Relaxed surfaces of UFeZn2 (P21/m)

Miller indices refer to the conventional cell with roughly a = 4.5 Å, b = 6.5 Å, c = 4.7 Å, beta = 109.1°. A slab's termination, or an adsorbate's site, needn't be the most stable one. Unless it was free, the lattice is the bulk crystal's, which may come from another functional.

A (120) slab (8 Fe, 8 U and 16 Zn atoms, net moment 1.4 μB), relaxed in r2SCAN with the first 16 atoms held:
32
Lattice="4.7465 0 0 -1.565 10.6465 0 0 0 24.3376" pbc="T T F"
Zn -0.41 8.075 10.313
Fe 3.335 5.655 10.552
U 2.668 0.057 10.775
Zn 2.746 3.177 10.838
Zn 0.41 2.031 10.896
U 0.488 5.152 10.96
Fe 3.002 10.2 11.182
Zn 2.001 7.779 11.421
Zn 2.746 4.859 12.916
Fe 1.744 2.438 13.155
U -0.488 7.486 13.378
Zn -0.41 10.607 13.441
Zn 2.001 9.461 13.499
U 3.644 1.935 13.563
Fe 1.411 6.983 13.785
Zn 0.41 4.562 14.025
Zn 2.655 0.884 7.862
U -0.399 3.457 8.149
Zn -0.35 6.595 8.178
Fe 0.204 9.121 8.196
Zn 2.043 5.442 8.254
U 2.072 8.523 8.307
Zn 0.357 0.545 8.733
Fe 1.468 3.021 8.669
Zn 1.208 1.447 15.605
Fe 3.278 9.617 15.669
U 2.675 4.115 16.031
Fe -0.204 3.517 16.142
Zn 2.704 7.196 16.083
Zn 0.35 6.043 16.16
U 0.399 9.181 16.188
Zn 3.656 1.107 16.476

A (110) slab (12 Fe, 12 U and 24 Zn atoms), relaxed in r2SCAN:
48
Lattice="4.7465 0 0 -1.565 15.7448 0 0 0 25.073" pbc="T T F"
Zn 1.248 1.832 7.416
Zn 2.839 9.705 7.416
Fe -0.71 7.561 7.657
Fe 0.881 15.433 7.656
U 1.146 7.049 7.975
U 2.737 14.921 7.975
Zn 3.457 5.158 8.404
Zn 0.301 13.03 8.404
Zn 1.067 4.037 8.78
Zn 2.658 11.909 8.78
U 3.303 2.125 9.476
U 0.147 9.997 9.476
Fe 0.463 1.767 9.949
Fe 2.054 9.639 9.949
Zn 3.381 7.352 10.034
Zn 0.225 15.225 10.033
Fe 2.389 5.076 10.868
Fe -0.767 12.949 10.869
Zn 1.064 7.416 11.106
Zn 2.655 15.289 11.106
U -0.442 4.758 11.394
U 1.148 12.63 11.394
Zn 1.815 2.853 12.022
Zn 3.405 10.726 12.022
Zn 1.088 9.676 12.45
Zn 4.244 1.803 12.45
U 3.345 7.772 13.078
U 0.189 15.644 13.078
Zn 1.838 5.113 13.366
Zn 3.429 12.985 13.366
Fe 0.514 7.454 13.604
Fe 2.105 15.325 13.603
Zn -0.478 5.178 14.438
Zn 1.112 13.049 14.439
Fe 0.849 2.89 14.523
Fe 2.44 10.762 14.522
U 2.755 2.533 14.996
U -0.4 10.405 14.996
Zn 0.245 0.62 15.692
Zn 1.835 8.492 15.693
Zn -0.554 7.371 16.068
Zn 1.037 15.244 16.068
U 1.757 5.481 16.497
U 3.348 13.353 16.497
Fe 3.612 4.968 16.815
Fe 0.457 12.841 16.816
Zn 0.064 2.824 17.056
Zn 1.655 10.697 17.056

A (100) slab (8 Fe, 8 U and 16 Zn atoms), relaxed in r2SCAN:
32
Lattice="4.7465 0 0 0 6.697 0 0 0 31.0453" pbc="T T F"
Zn 4.462 3.518 7.482
Zn 4.463 6.402 7.482
Fe 0.851 1.612 8.571
U 1.694 4.959 8.996
U 2.74 1.609 9.141
Fe 3.635 4.96 9.418
Zn 0.243 0.285 10.668
Zn 0.243 2.937 10.667
Zn 2.677 3.622 11.577
Zn 2.677 6.296 11.578
Fe 4.017 1.611 12.689
U 0.188 4.959 13.058
U 1.172 1.611 13.336
Fe 2.1 4.959 13.674
Zn 3.433 0.279 14.8
Zn 3.433 2.942 14.8
Zn 1.107 3.628 15.723
Zn 1.107 6.29 15.722
Fe 2.441 1.611 16.849
U 3.368 4.959 17.186
U 4.352 1.61 17.464
Fe 0.523 4.959 17.834
Zn 1.864 0.274 18.945
Zn 1.863 2.948 18.944
Zn 4.298 3.633 19.855
Zn 4.298 6.285 19.855
Fe 0.906 1.61 21.104
U 1.8 4.961 21.382
U 2.847 1.611 21.526
Fe 3.69 4.958 21.951
Zn 0.077 0.168 23.04
Zn 0.078 3.052 23.041
